Tetragonal MgInCH from first principles

This crystal was modelled from MgAlCH (P4/mmm; itself a randomly generated crystal) by replacing Al by In.

Structure relaxed by PBEsol in the program VASP. Relaxed separately: the machine-learned potential SevenNet-l3i5 and PBE (GPAW).

Computing times, on virtual CPUs of a shared server
Method | k-points | One run
PBEsol (VASP) | 12×12×9 | not given
PBE (GPAW) | 12×12×9 | 76 s on 2 CPUs
rSCAN (GPAW) | 12×12×9 | 2.2 min on 2 CPUs
SevenNet-l3i5 | n/a | under 1 s on 1 CPU
One run is the wall time to compute the 4-atom cell from scratch, at fixed geometry with those k-points, plus any analysis of its bands, orbitals and charges, which differs between methods.

A machine-learned potential finds that this structure, once disturbed, distorts and gains at least 51 meV per atom. The density of states is a broadened average over interpolated bands, and can be 20% or more from the value at the Fermi level itself. The formation energy's elemental references include diamond-cubic C.

Property | PBEsol | SevenNet-l3i5 | PBE
Formation energy (eV/atom) | 0.515 | 0.525 | 0.538
Volume per atom (Å³) | 12.55 | 12.76 | 12.90
Bulk modulus (GPa) | 100 | 70 | n/a
Density of states at E_F (states/eV per atom) | 0.12 | n/a | 0.12
Shear modulus (GPa) | 52 | 32 | n/a
Highest phonon at Γ (cm⁻¹) | 891 | 708 | 871

It has no band gap in PBEsol, and the states at the Fermi level are mainly C p and In s.

At 0 K, PBEsol finds no imaginary vibration at the zone centre, though PBE finds it unstable, with imaginary vibration at the zone centre (down to 105i cm⁻¹). In PBEsol it is unstable against its elements.

Tetragonal, P4/mmm (No. 123), with a = 3.381 Å, c = 4.391 Å
H 1b (0, 0, 1/2)
C 1c (1/2, 1/2, 0)
Mg 1d (1/2, 1/2, 1/2)
In 1a (0, 0, 0)